Relaxed structures from a DFT study of Al on Si's site at the single Shockley stacking fault (4,2) on (0001) in SiC (P63mc)

They can include metastable forms and reference structures, such as a clean host or a free molecule. Learned potentials proposed many of the starting structures, and made any amorphous part.

A guest at one site (AlC144Si143, charge -1), relaxed in r2SCAN:
288
Lattice="9.2357 -5.3322 0 0 10.6644 0 -1.5393 -0.8887 30.214" pbc="T T T"
Si 4.618 -2.667 0
Si 7.697 -2.667 -0.001
Si 0.001 0 -0.001
Si 3.079 0 -0.001
Si 6.157 0 0
Si 1.54 2.665 -0.001
Si 4.619 2.666 -0.001
Si 7.697 2.666 0
Si 0.001 5.331 0
Si 3.079 5.331 0
Si 6.158 5.332 0
Si 1.54 7.997 -0.001
C 4.618 -2.667 1.896
C 7.697 -2.667 1.896
C 0.001 -0.001 1.896
C 3.079 -0.001 1.896
C 6.158 -0.001 1.896
C 1.54 2.665 1.896
C 4.619 2.666 1.896
C 7.697 2.666 1.896
C 0.001 5.331 1.896
C 3.079 5.331 1.896
C 6.158 5.332 1.896
C 1.54 7.998 1.896
Si 6.158 -3.555 2.519
Si 1.54 -0.889 2.519
Si 4.618 -0.889 2.519
Si 7.697 -0.889 2.519
Si 0.001 1.777 2.519
Si 3.079 1.777 2.519
Si 6.158 1.777 2.519
Si 1.54 4.443 2.519
Si 4.619 4.443 2.519
Si 7.697 4.443 2.519
Si 0.001 7.109 2.519
Si 3.079 7.109 2.519
C 6.158 -3.555 4.408
C 1.54 -0.889 4.408
C 4.619 -0.889 4.408
C 7.697 -0.889 4.408
C 0.001 1.777 4.408
C 3.079 1.777 4.408
C 6.158 1.777 4.408
C 1.54 4.443 4.408
C 4.619 4.443 4.408
C 7.697 4.443 4.408
C 0.001 7.109 4.408
C 3.079 7.109 4.408
Si 7.697 -4.444 5.035
Si 3.079 -1.778 5.035
Si 6.158 -1.778 5.035
Si 1.54 0.888 5.035
Si 4.619 0.888 5.035
Si 7.697 0.888 5.035
Si 0.001 3.554 5.035
Si 3.079 3.554 5.035
Si 6.158 3.554 5.035
Si 1.54 6.22 5.035
Si 4.619 6.22 5.035
Si 0.001 8.886 5.035
C 7.697 -4.444 6.921
C 3.079 -1.778 6.921
C 6.158 -1.778 6.922
C 1.54 0.888 6.921
C 4.619 0.888 6.921
C 7.697 0.888 6.922
C 0.001 3.554 6.921
C 3.079 3.554 6.921
C 6.158 3.554 6.921
C 1.54 6.22 6.922
C 4.619 6.22 6.922
C 0.001 8.886 6.921
Si 4.618 -2.667 7.555
Si 7.697 -2.667 7.555
Si 0.001 -0.001 7.555
Si 3.079 -0.001 7.555
Si 6.158 -0.001 7.555
Si 1.54 2.665 7.555
Si 4.619 2.665 7.555
Si 7.697 2.666 7.555
Si 0.001 5.331 7.555
Si 3.079 5.332 7.555
Si 6.158 5.332 7.555
Si 1.54 7.998 7.555
C 4.618 -2.667 9.446
C 7.697 -2.667 9.446
C 0.001 -0.001 9.446
C 3.079 -0.001 9.446
C 6.158 -0.001 9.445
C 1.54 2.665 9.446
C 4.619 2.665 9.446
C 7.697 2.666 9.446
C 0.001 5.331 9.446
C 3.079 5.332 9.445
C 6.158 5.332 9.446
C 1.54 7.998 9.446
Si 7.697 -4.444 10.076
Si 3.079 -1.778 10.075
Si 6.158 -1.778 10.075
Si 1.54 0.888 10.076
Si 4.618 0.888 10.075
Si 7.697 0.888 10.075
Si 0.001 3.554 10.075
Si 3.079 3.554 10.075
Si 6.158 3.554 10.075
Si 1.54 6.22 10.075
Si 4.619 6.22 10.075
Si 0.001 8.886 10.076
C 7.697 -4.444 11.958
C 3.079 -1.778 11.958
C 6.158 -1.778 11.957
C 1.54 0.888 11.958
C 4.618 0.888 11.957
C 7.697 0.889 11.957
C 0.001 3.554 11.958
C 3.079 3.554 11.957
C 6.158 3.554 11.958
C 1.54 6.221 11.957
C 4.619 6.22 11.957
C 0.001 8.887 11.958
Si 6.158 -3.556 12.591
Si 1.539 -0.889 12.593
Si 4.619 -0.89 12.59
Si 7.697 -0.889 12.59
Si 0.001 1.776 12.593
Si 3.079 1.777 12.591
Si 6.157 1.777 12.59
Si 1.54 4.444 12.59
Si 4.618 4.442 12.59
Si 7.698 4.443 12.593
Si 0.001 7.109 12.591
Si 3.08 7.109 12.59
C 6.158 -3.556 14.472
C 1.539 -0.889 14.474
C 4.619 -0.89 14.471
C 7.697 -0.888 14.471
C 0 1.776 14.474
C 3.079 1.777 14.472
C 6.156 1.776 14.471
C 1.539 4.444 14.471
C 4.617 4.442 14.471
C 7.697 4.443 14.474
C 0 7.109 14.472
C 3.08 7.108 14.471
Si 4.619 -2.667 15.107
Si 7.697 -2.665 15.106
Si 0 -0.001 15.118
Si 3.08 -0.002 15.106
Si 6.157 -0.001 15.105
Si 1.539 2.667 15.106
Si 4.617 2.665 15.107
Si 7.695 2.665 15.106
Si 0 5.333 15.107
Si 3.079 5.332 15.105
Si 6.156 5.33 15.106
Si 1.541 7.997 15.106
C 4.619 -2.667 16.989
C 7.696 -2.661 16.981
C 0 -0.001 16.999
C 3.083 -0.003 16.981
C 6.157 -0.001 16.986
C 1.54 2.671 16.981
C 4.617 2.665 16.989
C 7.692 2.663 16.981
C 0 5.333 16.989
C 3.079 5.332 16.986
C 6.153 5.329 16.981
C 1.544 7.995 16.981
Si 7.686 -4.438 17.635
Si 3.077 -1.777 17.624
Si 6.158 -1.777 17.627
Si 1.55 0.894 17.635
Si 4.619 0.887 17.627
Si 7.695 0.888 17.627
Si 0 3.552 17.624
Si 3.078 3.555 17.627
Si 6.159 3.555 17.624
Si 1.541 6.22 17.627
Si 4.617 6.219 17.627
Si 0 8.874 17.635
C 7.621 -4.4 19.485
C 3.075 -1.776 19.515
C 6.147 -1.766 19.517
C 1.615 0.932 19.485
C 4.633 0.89 19.518
C 7.691 0.873 19.518
C 0 3.55 19.514
C 3.088 3.567 19.518
C 6.161 3.556 19.515
C 1.545 6.206 19.518
C 4.602 6.223 19.517
C 0 8.799 19.485
Si 4.613 -2.664 20.136
Si 7.685 -2.674 20.13
Al 0 -0.001 20.132
Si 3.078 0.013 20.13
Si 6.157 -0.001 20.14
Si 1.551 2.658 20.13
Si 4.623 2.668 20.136
Si 7.709 2.659 20.13
Si 0 5.326 20.136
Si 3.079 5.332 20.14
Si 6.157 5.345 20.13
Si 1.527 7.991 20.13
C 4.617 -2.666 22.03
C 7.697 -2.667 22.029
C 3.078 0 22.03
C 6.157 -0.001 22.032
C 1.539 2.665 22.03
C 4.619 2.666 22.03
C 7.697 2.666 22.03
C 0 5.331 22.03
C 3.079 5.332 22.032
C 6.158 5.332 22.03
C 1.539 7.998 22.03
C 0 -0.001 22.116
Si 6.159 -3.557 22.655
Si 1.529 -0.883 22.665
Si 4.615 -0.887 22.655
Si 7.697 -0.893 22.655
Si 0 1.764 22.665
Si 3.077 1.776 22.655
Si 6.16 1.779 22.655
Si 1.539 4.439 22.655
Si 4.621 4.445 22.655
Si 7.707 4.449 22.665
Si 0 7.112 22.655
Si 3.076 7.111 22.655
C 6.158 -3.556 24.558
C 1.548 -0.894 24.57
C 4.619 -0.89 24.557
C 7.697 -0.888 24.557
C 0 1.787 24.57
C 3.078 1.776 24.558
C 6.156 1.776 24.557
C 1.54 4.444 24.557
C 4.617 4.443 24.557
C 7.688 4.438 24.57
C 0 7.11 24.558
C 3.08 7.108 24.557
Si 4.619 -2.667 25.175
Si 7.698 -2.665 25.179
Si 0 -0.001 25.171
Si 3.08 -0.002 25.179
Si 6.157 -0.001 25.174
Si 1.539 2.667 25.179
Si 4.617 2.665 25.175
Si 7.695 2.666 25.179
Si 0 5.333 25.175
Si 3.079 5.332 25.174
Si 6.157 5.33 25.179
Si 1.542 7.998 25.179
C 4.618 -2.666 27.071
C 7.695 -2.666 27.074
C 0.001 -0.001 27.071
C 3.081 0.001 27.074
C 6.158 -0.001 27.071
C 1.542 2.667 27.074
C 4.619 2.666 27.071
C 7.697 2.663 27.074
C 0.001 5.331 27.071
C 3.079 5.332 27.071
C 6.156 5.333 27.074
C 1.54 7.996 27.074
Si 7.697 -4.444 27.692
Si 3.079 -1.778 27.693
Si 6.157 -1.778 27.693
Si 1.54 0.888 27.692
Si 4.619 0.889 27.693
Si 7.697 0.887 27.693
Si 0.001 3.554 27.693
Si 3.08 3.555 27.693
Si 6.158 3.554 27.693
Si 1.54 6.22 27.693
Si 4.618 6.221 27.693
Si 0.001 8.887 27.692
C 7.697 -4.444 29.586
C 3.079 -1.778 29.586
C 6.157 -1.778 29.586
C 1.54 0.888 29.586
C 4.619 0.889 29.586
C 7.697 0.887 29.586
C 0.001 3.554 29.586
C 3.08 3.555 29.586
C 6.158 3.554 29.586
C 1.54 6.22 29.586
C 4.618 6.221 29.586
C 0.001 8.886 29.586

A guest at one site (AlC144Si143, charge -1), relaxed in r2SCAN:
288
Lattice="9.2357 -5.3322 0 0 10.6644 0 -1.5393 -0.8887 30.214" pbc="T T T"
Si 4.619 -2.667 0.005
Si 7.695 -2.667 0.004
Si 0.002 0.001 0.001
Si 3.079 -0.012 0.012
Si 6.156 0.001 0.002
Si 1.529 2.672 0.012
Si 4.628 2.672 0.012
Si 7.697 2.665 0.005
Si 0 5.333 0.005
Si 3.079 5.33 0.001
Si 6.157 5.333 0.005
Si 1.538 7.998 0.005
C 4.624 -2.681 1.895
C 7.681 -2.664 1.895
C 3.079 -0.088 1.862
C 0.004 0.002 1.892
C 6.154 0.002 1.892
C 1.464 2.71 1.862
C 4.694 2.71 1.862
C 7.712 2.668 1.895
C -0.009 5.344 1.895
C 3.079 5.328 1.892
C 6.167 5.344 1.895
C 1.534 7.983 1.895
Si 6.157 -3.555 2.518
Si 1.552 -0.895 2.508
Si 4.606 -0.895 2.508
Si 7.692 -0.886 2.514
Si 0.001 1.791 2.508
Al 3.079 1.777 2.51
Si 6.157 1.791 2.508
Si 1.528 4.436 2.508
Si 4.63 4.436 2.508
Si 7.702 4.446 2.514
Si 0 7.109 2.518
Si 3.079 7.104 2.514
C 6.157 -3.555 4.411
C 1.54 -0.888 4.408
C 4.618 -0.888 4.408
C 7.696 -0.889 4.408
C 0.001 1.777 4.408
C 6.157 1.777 4.408
C 1.54 4.443 4.408
C 4.618 4.443 4.408
C 7.698 4.444 4.408
C 0.001 7.109 4.411
C 3.079 7.108 4.408
C 3.079 1.777 4.493
Si 7.7 -4.443 5.029
Si 3.079 -1.775 5.027
Si 6.155 -1.776 5.029
Si 1.551 0.895 5.038
Si 4.607 0.895 5.038
Si 7.694 0.89 5.029
Si 3.079 3.541 5.038
Si 0.003 3.553 5.027
Si 6.155 3.553 5.027
Si 1.54 6.217 5.029
Si 4.618 6.217 5.029
Si 0.003 8.889 5.029
C 7.696 -4.445 6.926
C 3.079 -1.777 6.925
C 6.159 -1.778 6.926
C 1.531 0.883 6.939
C 4.627 0.883 6.939
C 7.697 0.887 6.926
C 0.001 3.554 6.925
C 3.079 3.564 6.939
C 6.157 3.554 6.925
C 1.54 6.222 6.926
C 4.618 6.222 6.926
C -0.001 8.886 6.925
Si 4.618 -2.666 7.549
Si 7.697 -2.667 7.549
Si 7.696 2.665 7.549
Si 0.001 5.331 7.549
Si 6.156 5.332 7.549
Si 1.539 7.999 7.549
Si -0.002 -0.002 7.556
Si 3.079 0.001 7.552
Si 6.159 -0.002 7.556
Si 1.541 2.665 7.552
Si 4.617 2.665 7.552
Si 3.079 5.334 7.556
C 4.618 -2.666 9.451
C 7.697 -2.667 9.451
C -0.003 -0.002 9.455
C 3.079 -0.001 9.453
C 6.16 -0.002 9.455
C 1.539 2.666 9.453
C 4.618 2.666 9.453
C 7.696 2.665 9.451
C 0.001 5.332 9.451
C 3.079 5.335 9.455
C 6.156 5.332 9.451
C 1.539 7.999 9.451
Si 7.695 -4.445 10.071
Si 3.079 -1.778 10.07
Si 6.158 -1.779 10.071
Si 1.538 0.888 10.07
Si 4.619 0.888 10.07
Si 7.698 0.888 10.071
Si 0 3.554 10.07
Si 3.079 3.555 10.07
Si 6.157 3.554 10.07
Si 1.539 6.222 10.071
Si 4.618 6.222 10.071
Si -0.001 8.886 10.071
C 7.696 -4.444 11.964
C 3.079 -1.778 11.964
C 6.157 -1.778 11.964
C 1.539 0.888 11.964
C 4.618 0.888 11.964
C 7.697 0.889 11.964
C 0 3.555 11.964
C 3.079 3.555 11.964
C 6.157 3.555 11.964
C 1.539 6.221 11.964
C 4.618 6.221 11.964
C 0 8.886 11.964
Si 6.157 -3.555 12.588
Si 1.539 -0.889 12.587
Si 4.618 -0.889 12.587
Si 7.696 -0.889 12.587
Si 0 1.777 12.587
Si 3.078 1.777 12.587
Si 6.157 1.777 12.587
Si 1.539 4.443 12.587
Si 4.618 4.443 12.587
Si 7.696 4.443 12.587
Si 0 7.109 12.588
Si 3.079 7.109 12.587
C 6.157 -3.555 14.479
C 1.539 -0.889 14.479
C 4.618 -0.889 14.479
C 7.696 -0.889 14.479
C 0 1.777 14.479
C 3.078 1.777 14.479
C 6.157 1.777 14.479
C 1.539 4.443 14.479
C 4.618 4.443 14.479
C 7.696 4.443 14.479
C 0 7.109 14.479
C 3.078 7.109 14.479
Si 4.618 -2.666 15.103
Si 7.696 -2.666 15.103
Si 0 0 15.103
Si 3.078 0 15.103
Si 6.157 0 15.103
Si 1.539 2.666 15.103
Si 4.618 2.666 15.103
Si 7.696 2.666 15.103
Si 0 5.332 15.103
Si 3.078 5.332 15.103
Si 6.157 5.332 15.103
Si 1.539 7.998 15.103
C 4.618 -2.666 16.992
C 7.696 -2.666 16.992
C 0 0 16.992
C 3.078 0 16.992
C 6.157 0 16.992
C 1.539 2.666 16.992
C 4.618 2.666 16.992
C 7.696 2.666 16.992
C 0 5.332 16.992
C 3.078 5.332 16.992
C 6.157 5.332 16.992
C 1.539 7.998 16.992
Si 7.696 -4.444 17.624
Si 3.078 -1.777 17.624
Si 6.157 -1.778 17.624
Si 1.539 0.889 17.624
Si 4.617 0.889 17.624
Si 7.696 0.889 17.624
Si 0 3.555 17.624
Si 3.078 3.555 17.624
Si 6.157 3.555 17.624
Si 1.539 6.221 17.624
Si 4.618 6.221 17.624
Si 0 8.887 17.624
C 7.696 -4.444 19.516
C 3.078 -1.777 19.516
C 6.157 -1.777 19.516
C 1.539 0.889 19.516
C 4.617 0.889 19.516
C 7.696 0.889 19.516
C 0 3.555 19.516
C 3.078 3.555 19.516
C 6.157 3.555 19.516
C 1.539 6.221 19.516
C 4.617 6.221 19.516
C 0 8.887 19.516
Si 4.618 -2.666 20.143
Si 7.696 -2.666 20.143
Si 0 0 20.143
Si 3.078 0 20.143
Si 6.157 0 20.143
Si 1.539 2.666 20.143
Si 4.617 2.666 20.143
Si 7.696 2.666 20.143
Si 0 5.332 20.143
Si 3.078 5.332 20.143
Si 6.157 5.332 20.143
Si 1.539 7.998 20.143
C 4.618 -2.666 22.027
C 7.696 -2.666 22.027
C 0 0 22.027
C 3.078 0 22.027
C 6.157 0 22.027
C 1.539 2.666 22.027
C 4.617 2.666 22.027
C 7.696 2.666 22.027
C 0 5.332 22.027
C 3.078 5.332 22.027
C 6.157 5.332 22.027
C 1.539 7.999 22.027
Si 6.157 -3.555 22.663
Si 1.539 -0.889 22.664
Si 4.617 -0.889 22.663
Si 7.696 -0.889 22.663
Si 0 1.777 22.663
Si 3.078 1.777 22.664
Si 6.157 1.777 22.663
Si 1.539 4.443 22.663
Si 4.617 4.443 22.663
Si 7.696 4.444 22.663
Si 0 7.11 22.663
Si 3.078 7.11 22.663
C 6.157 -3.555 24.551
C 1.539 -0.888 24.552
C 4.617 -0.889 24.552
C 7.696 -0.889 24.551
C 0 1.777 24.552
C 3.078 1.777 24.552
C 6.156 1.777 24.551
C 1.539 4.443 24.552
C 4.617 4.443 24.551
C 7.696 4.444 24.552
C 0 7.11 24.551
C 3.078 7.11 24.551
Si 4.618 -2.666 25.182
Si 7.696 -2.666 25.183
Si 0 0 25.185
Si 3.078 0 25.185
Si 6.157 0 25.182
Si 1.539 2.666 25.185
Si 4.617 2.666 25.183
Si 7.695 2.666 25.182
Si 0 5.333 25.182
Si 3.078 5.333 25.182
Si 6.156 5.332 25.182
Si 1.539 7.999 25.183
C 4.619 -2.667 27.062
C 7.696 -2.666 27.064
C 0 0 27.066
C 3.078 0 27.066
C 6.158 -0.001 27.062
C 1.539 2.666 27.066
C 4.617 2.666 27.064
C 7.695 2.666 27.062
C 0 5.334 27.062
C 3.078 5.334 27.062
C 6.156 5.331 27.062
C 1.539 7.999 27.064
Si 7.695 -4.445 27.698
Si 3.08 -1.778 27.698
Si 6.158 -1.778 27.698
Si 1.539 0.889 27.71
Si 4.619 0.887 27.698
Si 7.696 0.889 27.697
Si 0 3.557 27.698
Si 3.078 3.557 27.698
Si 6.156 3.554 27.698
Si 1.539 6.222 27.698
Si 4.618 6.221 27.697
Si -0.002 8.886 27.698
C 7.692 -4.446 29.573
C 3.083 -1.78 29.573
C 6.158 -1.778 29.58
C 1.539 0.889 29.59
C 4.623 0.886 29.573
C 7.696 0.888 29.578
C -0.001 3.56 29.573
C 3.079 3.56 29.573
C 6.156 3.554 29.58
C 1.539 6.222 29.58
C 4.618 6.221 29.578
C -0.004 8.884 29.573

A guest at one site (AlC144Si143, charge -1), relaxed in r2SCAN:
288
Lattice="9.2357 -5.3322 0 0 10.6644 0 -1.5393 -0.8887 30.214" pbc="T T T"
Al 0 0 0.002
C 4.619 -2.666 1.894
C 7.699 -2.665 1.894
C 3.078 -0.002 1.894
C 6.158 0 1.896
C 1.537 2.667 1.894
C 4.617 2.666 1.894
C 7.695 2.668 1.894
C 0 5.333 1.894
C 3.079 5.332 1.896
C 6.158 5.33 1.894
C 1.541 8 1.894
C 0 0 1.985
Si 6.161 -3.557 2.509
Si 1.529 -0.882 2.525
Si 4.616 -0.888 2.513
Si 7.698 -0.891 2.513
Si 0 1.765 2.525
Si 3.075 1.775 2.509
Si 6.159 1.78 2.513
Si 1.539 4.441 2.513
Si 4.621 4.444 2.513
Si 7.708 4.45 2.525
Si 0 7.114 2.509
Si 3.077 7.112 2.513
C 6.159 -3.555 4.408
C 1.549 -0.894 4.425
C 4.619 -0.89 4.41
C 7.698 -0.887 4.41
C 0 1.788 4.425
C 3.078 1.777 4.408
C 6.156 1.777 4.41
C 1.539 4.445 4.41
C 4.617 4.442 4.41
C 7.688 4.439 4.425
C 0 7.111 4.408
C 3.081 7.11 4.41
Si 7.698 -4.444 5.033
Si 3.081 -1.778 5.036
Si 6.159 -1.778 5.029
Si 1.538 0.888 5.033
Si 4.617 0.888 5.029
Si 7.697 0.89 5.029
Si 0.001 3.557 5.036
Si 3.078 3.554 5.029
Si 6.155 3.554 5.036
Si 1.54 6.223 5.029
Si 4.62 6.22 5.029
Si 0.001 8.889 5.033
C 7.696 -4.443 6.929
C 3.082 -1.779 6.93
C 6.158 -1.777 6.925
C 1.54 0.889 6.929
C 4.618 0.888 6.925
C 7.697 0.89 6.925
C 0.001 3.559 6.93
C 3.078 3.555 6.925
C 6.154 3.553 6.93
C 1.54 6.222 6.925
C 4.619 6.221 6.925
C 0.001 8.887 6.929
Si 4.62 -2.667 7.553
Si 7.698 -2.665 7.553
Si 0.001 0 7.553
Si 3.079 -0.001 7.553
Si 6.158 0 7.551
Si 1.539 2.667 7.553
Si 4.617 2.665 7.553
Si 7.696 2.667 7.553
Si 0.001 5.335 7.553
Si 3.079 5.333 7.551
Si 6.157 5.332 7.553
Si 1.541 7.999 7.553
C 6.158 0 9.45
C 3.079 5.333 9.45
C 4.62 -2.666 9.451
C 7.697 -2.665 9.451
C 0.001 0 9.451
C 3.079 0 9.451
C 1.54 2.667 9.451
C 4.617 2.666 9.451
C 7.696 2.666 9.451
C 0.001 5.334 9.451
C 6.157 5.332 9.451
C 1.54 7.999 9.451
Si 7.697 -4.443 10.071
Si 3.08 -1.777 10.071
Si 6.158 -1.777 10.072
Si 1.54 0.889 10.071
Si 4.618 0.889 10.072
Si 7.697 0.889 10.072
Si 0.001 3.556 10.071
Si 3.079 3.555 10.072
Si 6.157 3.555 10.071
Si 1.54 6.222 10.072
Si 4.618 6.221 10.072
Si 0.001 8.887 10.071
C 7.697 -4.443 11.963
C 3.079 -1.777 11.963
C 6.158 -1.777 11.963
C 1.54 0.889 11.963
C 4.618 0.889 11.963
C 7.697 0.889 11.963
C 0.001 3.556 11.963
C 3.079 3.555 11.963
C 6.157 3.555 11.963
C 1.54 6.221 11.963
C 4.618 6.221 11.963
C 0.001 8.887 11.963
Si 6.158 -3.554 12.588
Si 1.54 -0.888 12.588
Si 4.618 -0.888 12.588
Si 7.697 -0.888 12.588
Si 0.001 1.778 12.588
Si 3.079 1.778 12.588
Si 6.158 1.778 12.588
Si 1.54 4.444 12.588
Si 4.618 4.444 12.588
Si 7.697 4.444 12.588
Si 0 7.11 12.588
Si 3.079 7.11 12.588
C 6.158 -3.554 14.477
C 1.54 -0.888 14.477
C 4.618 -0.888 14.477
C 7.697 -0.888 14.477
C 0.001 1.778 14.477
C 3.079 1.778 14.477
C 6.158 1.778 14.477
C 1.54 4.444 14.477
C 4.618 4.444 14.477
C 7.697 4.444 14.477
C 0 7.11 14.477
C 3.079 7.11 14.477
Si 4.618 -2.666 15.104
Si 7.697 -2.666 15.104
Si 0 0.001 15.104
Si 3.079 0.001 15.104
Si 6.158 0.001 15.104
Si 1.54 2.667 15.104
Si 4.618 2.667 15.104
Si 7.697 2.667 15.104
Si 0 5.333 15.104
Si 3.079 5.333 15.104
Si 6.158 5.333 15.104
Si 1.54 7.999 15.104
C 4.618 -2.665 16.99
C 7.697 -2.665 16.99
C 0 0.001 16.99
C 3.079 0.001 16.99
C 6.158 0.001 16.99
C 1.54 2.667 16.99
C 4.618 2.667 16.99
C 7.697 2.667 16.99
C 0 5.333 16.99
C 3.079 5.333 16.99
C 6.158 5.333 16.99
C 1.54 7.999 16.99
Si 7.697 -4.443 17.624
Si 3.079 -1.777 17.624
Si 6.158 -1.777 17.624
Si 1.54 0.889 17.624
Si 4.618 0.889 17.624
Si 7.697 0.889 17.624
Si 0 3.556 17.624
Si 3.079 3.555 17.624
Si 6.158 3.555 17.624
Si 1.54 6.222 17.624
Si 4.618 6.222 17.624
Si 0 8.888 17.624
C 7.697 -4.443 19.515
C 3.079 -1.777 19.514
C 6.158 -1.777 19.514
C 1.54 0.889 19.515
C 4.618 0.889 19.514
C 7.697 0.89 19.515
C 0 3.556 19.514
C 3.079 3.555 19.514
C 6.157 3.556 19.515
C 1.54 6.222 19.514
C 4.618 6.222 19.515
C 0 8.888 19.515
Si 4.619 -2.665 20.143
Si 7.697 -2.665 20.144
Si 0 0.001 20.144
Si 3.079 0 20.143
Si 6.157 0.001 20.143
Si 1.539 2.667 20.143
Si 4.618 2.667 20.144
Si 7.697 2.667 20.144
Si 0.001 5.333 20.143
Si 3.079 5.333 20.143
Si 6.158 5.333 20.144
Si 1.54 7.999 20.144
C 4.619 -2.665 22.025
C 7.697 -2.665 22.026
C 0 0.001 22.026
C 3.079 0 22.025
C 6.157 0.001 22.025
C 1.539 2.667 22.025
C 4.618 2.667 22.026
C 7.697 2.667 22.026
C 0.001 5.333 22.025
C 3.079 5.332 22.025
C 6.158 5.333 22.026
C 1.54 7.999 22.026
Si 6.158 -3.554 22.664
Si 1.539 -0.888 22.664
Si 4.618 -0.888 22.664
Si 7.697 -0.886 22.662
Si 0 1.778 22.664
Si 3.077 1.777 22.662
Si 6.158 1.778 22.664
Si 1.54 4.444 22.664
Si 4.619 4.444 22.664
Si 7.697 4.444 22.666
Si 0 7.111 22.664
Si 3.08 7.109 22.662
C 7.697 -0.884 24.548
C 3.075 1.776 24.548
C 3.082 7.108 24.548
C 6.158 -3.554 24.551
C 1.539 -0.889 24.551
C 4.618 -0.888 24.552
C -0.001 1.778 24.551
C 6.157 1.779 24.551
C 1.54 4.444 24.552
C 4.619 4.443 24.551
C 7.697 4.444 24.552
C 0.001 7.111 24.551
Si 4.62 -2.667 25.184
Si 7.697 -2.661 25.18
Si -0.001 0 25.189
Si 3.077 0 25.184
Si 6.157 0.003 25.184
Si 1.538 2.666 25.184
Si 4.614 2.664 25.18
Si 7.697 2.668 25.189
Si 0 5.335 25.184
Si 3.081 5.332 25.184
Si 6.158 5.332 25.189
Si 1.544 7.997 25.18
C 4.621 -2.666 27.065
C 7.697 -2.656 27.052
C -0.001 0 27.067
C 3.076 -0.002 27.065
C 6.157 0.004 27.065
C 1.536 2.666 27.065
C 4.609 2.662 27.052
C 7.697 2.668 27.067
C 0.001 5.336 27.065
C 3.081 5.33 27.065
C 6.159 5.332 27.067
C 1.548 7.994 27.052
Si 7.697 -4.431 27.708
Si 3.081 -1.781 27.698
Si 6.16 -1.773 27.698
Si 1.534 0.886 27.7
Si 4.614 0.889 27.698
Si 7.697 0.895 27.7
Si 6.147 3.549 27.708
Si -0.002 3.559 27.698
Si 3.077 3.551 27.698
Si 1.544 6.222 27.698
Si 4.623 6.218 27.7
Si 0.011 8.881 27.708
C 7.697 -4.361 29.554
C 3.094 -1.781 29.583
C 6.153 -1.762 29.583
C 1.535 0.886 29.583
C 4.607 0.878 29.583
C 7.697 0.894 29.583
C 6.086 3.514 29.554
C 0.005 3.57 29.583
C 3.064 3.551 29.583
C 1.551 6.21 29.583
C 4.623 6.219 29.583
C 0.071 8.846 29.554
Si 3.085 -3.558 30.209
Si 6.172 -3.547 30.203
Si 1.539 -0.904 30.203
Si 4.618 -0.888 30.21
Si -0.014 1.785 30.203
Si 3.073 1.774 30.209
Si 6.144 1.786 30.203
Si 1.54 4.444 30.21
Si 4.619 4.428 30.203
Si -1.539 4.451 30.209
Si 0.014 7.118 30.203
